Relaxed structures: Rb2TeCl2Br4

Films of Rb2TeCl2Br4 with (101) faces were cut to different thicknesses. Each has the bulk's composition, and bare surfaces. Indices refer to the conventional cell of the ordered crystal (I4/m). On the cubic axes of the simpler crystal in which Cl and Br aren't told apart, (101) is of the type {111}. The in-plane lattice was held at the bulk's, and all atoms relaxed.

Rb2TeCl2Br4 (I4/m), relaxed in r2SCAN:
{"group": "I4/m", "cell": {"a": 7.624, "c": 10.538}, "sites": [["Br", "8h", 0.2419, 0.7453, 0.5], ["Cl", "4e", 0, 0, 0.2419], ["Rb", "4d", 0, 0.5, 0.25], ["Te", "2a", 0, 0, 0]]}

The (101) surface of Rb2TeCl2Br4 (I4/m), 6.1 Å film, relaxed in r2SCAN:
9
Lattice="7.5416 0.0132 0 -3.7057 6.5684 0 0 0 16.2387" pbc="T T F"
Br 5.442 3.537 6.456
Br 3.903 0.01 6.568
Cl 1.713 3.047 6.75
Rb -0.033 0.128 6.929
Te 3.721 2.24 8.119
Rb -0.066 4.338 9.31
Cl 5.729 1.433 9.489
Br 3.539 4.47 9.671
Br 2 0.943 9.783

The (101) surface of Rb2TeCl2Br4 (I4/m), 6.1 Å film, relaxed in PBEsol:
9
Lattice="7.4556 -0.0004 0 -3.6751 6.4869 0 0 0 16.2387" pbc="T T F"
Br 5.377 3.52 6.476
Br 0.21 6.481 6.568
Cl 1.67 2.99 6.752
Rb -0.04 0.123 6.962
Te 3.675 2.203 8.119
Rb -0.067 4.284 9.276
Cl 5.68 1.417 9.487
Br 3.464 4.412 9.671
Br 1.973 0.887 9.763

The (101) surface of Rb2TeCl2Br4 (I4/m), 6.1 Å film, relaxed in r2SCAN+D4:
9
Lattice="7.4767 0.022 0 -3.666 6.5162 0 0 0 16.2387" pbc="T T F"
Br 5.423 3.499 6.452
Br 0.181 6.513 6.572
Cl 1.697 3.054 6.748
Rb -0.032 0.127 6.902
Te 3.692 2.228 8.119
Rb -0.062 4.307 9.336
Cl 5.687 1.402 9.49
Br 3.536 4.459 9.667
Br 1.96 0.958 9.787

The (101) surface of Rb2TeCl2Br4 (I4/m), 6.1 Å film, relaxed in HSE06:
9
Lattice="7.6516 0.0029 0 -3.7689 6.6591 0 0 0 16.2387" pbc="T T F"
Br 5.421 3.637 6.466
Br 4.046 0.063 6.563
Cl 1.739 2.986 6.763
Rb -0.041 0.123 6.981
Te 3.772 2.264 8.119
Rb -0.066 4.402 9.258
Cl 5.805 1.542 9.476
Br 3.499 4.465 9.675
Br 2.123 0.891 9.772

The (101) surface of Rb2TeCl2Br4 (I4/m), 12.2 Å film, relaxed in r2SCAN:
18
Lattice="7.5416 0.0132 0 -3.7057 6.5684 0 0 0 22.3402" pbc="T T F"
Br 5.49 3.466 6.392
Br 0.199 6.5 6.555
Cl 1.735 3.026 6.75
Rb 0.017 0.084 6.916
Te 3.769 2.189 8.04
Cl 5.758 1.374 9.441
Rb -0.022 4.302 9.566
Br 3.646 4.405 9.64
Br 2.07 0.935 9.781
Br 1.551 5.771 12.559
Br -0.024 2.302 12.7
Rb 3.643 2.405 12.774
Cl -2.137 5.333 12.899
Te -0.147 4.518 14.301
Rb 7.31 0.054 15.424
Cl 1.887 3.681 15.59
Br 3.423 0.206 15.786
Br 5.673 3.254 15.948

The (101) surface of Rb2TeCl2Br4 (I4/m), 12.2 Å film, relaxed in PBEsol:
18
Lattice="7.4556 -0.0004 0 -3.6751 6.4869 0 0 0 22.3402" pbc="T T F"
Br 5.424 3.449 6.45
Br 0.201 6.397 6.6
Cl 1.684 2.973 6.796
Rb 0.01 0.078 6.984
Te 3.719 2.154 8.079
Cl 5.706 1.355 9.473
Rb -0.023 4.247 9.571
Br 3.575 4.349 9.68
Br 2.039 0.893 9.808
Br 1.529 5.718 12.532
Br -0.007 2.261 12.66
Rb 3.591 2.363 12.769
Cl -2.138 5.255 12.867
Te -0.151 4.457 14.262
Rb 7.233 0.046 15.357
Cl 1.885 3.637 15.545
Br 3.367 0.213 15.74
Br 5.6 3.161 15.89

The (101) surface of Rb2TeCl2Br4 (I4/m), 12.2 Å film, relaxed in r2SCAN+D4:
18
Lattice="7.4767 0.022 0 -3.666 6.5162 0 0 0 22.3402" pbc="T T F"
Br 5.469 3.426 6.408
Br 0.193 6.427 6.586
Cl 1.717 3.018 6.771
Rb 0.018 0.076 6.914
Te 3.742 2.171 8.064
Cl 5.721 1.347 9.467
Rb -0.02 4.268 9.584
Br 3.636 4.389 9.655
Br 2.038 0.937 9.806
Br 1.56 5.725 12.534
Br -0.038 2.273 12.686
Rb 3.618 2.394 12.757
Cl -2.123 5.315 12.873
Te -0.143 4.491 14.276
Rb 7.246 0.07 15.427
Cl 1.881 3.644 15.569
Br 3.405 0.235 15.755
Br 5.606 3.259 15.932

The (101) surface of Rb2TeCl2Br4 (I4/m), 12.2 Å film, relaxed in HSE06:
18
Lattice="7.6516 0.0029 0 -3.7689 6.6591 0 0 0 22.3402" pbc="T T F"
Br 5.449 3.558 6.335
Br 0.241 6.649 6.5
Cl 1.748 2.985 6.722
Rb 0.007 0.082 6.906
Te 3.809 2.219 7.987
Cl 5.833 1.473 9.354
Rb -0.016 4.359 9.533
Br 3.625 4.415 9.597
Br 2.172 0.903 9.727
Br 1.493 5.886 12.614
Br 0.04 2.374 12.744
Rb 3.682 2.43 12.807
Cl -2.168 5.316 12.986
Te -0.144 4.57 14.353
Rb 7.427 0.048 15.434
Cl 1.917 3.804 15.618
Br 3.425 0.14 15.841
Br -1.784 3.231 16.005

The (101) surface of Rb2TeCl2Br4 (I4/m), 18.3 Å film, relaxed in r2SCAN:
27
Lattice="7.5416 0.0132 0 -3.7057 6.5684 0 0 0 28.4417" pbc="T T F"
Br 3.632 0.133 6.323
Br -1.629 3.247 6.514
Cl 2.151 3.604 6.712
Rb -3.665 6.53 6.86
Te 3.889 2.243 7.993
Cl 5.586 0.908 9.374
Rb 0.185 4.498 9.501
Br 1.909 1.231 9.59
Br 4.13 4.327 9.751
Br -0.35 2.417 12.457
Rb 3.597 2.233 12.742
Br 1.869 5.538 12.681
Cl -1.845 5.828 12.944
Te -0.1 4.467 14.221
Cl 1.646 3.105 15.498
Rb 7.451 0.145 15.7
Br 5.473 3.409 15.761
Br 0.151 6.516 15.985
Br 3.213 4.619 18.691
Br 1.598 1.134 18.852
Rb -0.384 4.435 18.941
Cl 5.462 1.47 19.068
Te 7.159 0.135 20.448
Rb 3.466 2.403 21.581
Cl -2.35 5.329 21.73
Br 1.43 5.686 21.928
Br -0.125 2.231 22.118

The (101) surface of Rb2TeCl2Br4 (I4/m), 18.3 Å film, relaxed in PBEsol:
27
Lattice="7.4556 -0.0004 0 -3.6751 6.4869 0 0 0 28.4417" pbc="T T F"
Br 3.548 0.139 6.426
Br -1.604 3.236 6.604
Cl 2.105 3.615 6.806
Rb 0.033 0.004 6.976
Te 3.829 2.244 8.077
Cl 5.511 0.901 9.452
Rb 0.166 4.462 9.555
Br 1.859 1.259 9.675
Br 4.088 4.314 9.823
Br -0.373 2.374 12.463
Br 1.851 5.464 12.684
Rb 3.551 2.21 12.766
Cl -1.844 5.777 12.961
Te -0.106 4.407 14.221
Cl 1.632 3.037 15.481
Rb 7.367 0.117 15.676
Br 5.392 3.349 15.758
Br 0.16 6.44 15.978
Br 3.155 4.5 18.619
Br 1.604 1.068 18.767
Rb -0.379 4.352 18.886
Cl 5.407 1.425 18.989
Te 7.089 0.082 20.364
Rb 3.429 2.323 21.466
Cl -2.318 5.199 21.636
Br 1.391 5.577 21.838
Br -0.085 2.188 22.016

The (101) surface of Rb2TeCl2Br4 (I4/m), 18.3 Å film, relaxed in r2SCAN+D4:
27
Lattice="7.4767 0.022 0 -3.666 6.5162 0 0 0 28.4417" pbc="T T F"
Br 3.622 0.151 6.334
Br -1.594 3.258 6.574
Cl 2.123 3.599 6.776
Rb -3.616 6.496 6.812
Te 3.866 2.233 8.044
Cl 5.573 0.893 9.402
Br 1.895 1.189 9.62
Rb 0.193 4.467 9.581
Br 4.093 4.292 9.819
Br -0.322 2.376 12.468
Br 1.876 5.511 12.692
Rb 3.571 2.212 12.751
Cl -1.836 5.778 12.928
Te -0.093 4.434 14.221
Cl 1.649 3.09 15.514
Rb 7.385 0.162 15.69
Br 5.414 3.379 15.75
Br 0.135 6.492 15.973
Br 3.196 4.598 18.623
Br 1.585 1.162 18.821
Rb -0.379 4.401 18.861
Cl 5.383 1.481 19.04
Te 7.09 0.141 20.398
Rb 3.429 2.372 21.629
Cl -2.31 5.269 21.666
Br 1.407 5.61 21.867
Br -0.143 2.201 22.107

The (101) surface of Rb2TeCl2Br4 (I4/m), 18.3 Å film, relaxed in HSE06:
27
Lattice="7.6516 0.0029 0 -3.7689 6.6591 0 0 0 28.4417" pbc="T T F"
Br 3.616 0.155 6.242
Br -1.703 3.206 6.444
Cl 2.222 3.619 6.674
Rb 3.931 6.564 6.822
Te 3.933 2.222 7.925
Cl 5.612 0.847 9.262
Rb 0.177 4.518 9.436
Br 1.96 1.232 9.521
Br 4.221 4.281 9.691
Br -0.403 2.524 12.427
Rb 3.645 2.254 12.736
Br 1.846 5.598 12.687
Cl -1.842 5.928 13.005
Te -0.107 4.525 14.221
Cl 1.628 3.122 15.437
Rb 7.561 0.139 15.705
Br 5.592 3.455 15.754
Br 0.189 6.526 16.015
Br 3.216 4.772 18.751
Br 1.595 1.159 18.921
Rb -0.392 4.532 19.006
Cl 5.594 1.547 19.18
Te 7.273 0.172 20.517
Rb 3.506 2.489 21.619
Cl -2.436 5.431 21.768
Br 1.489 5.843 21.998
Br -0.062 2.236 22.2
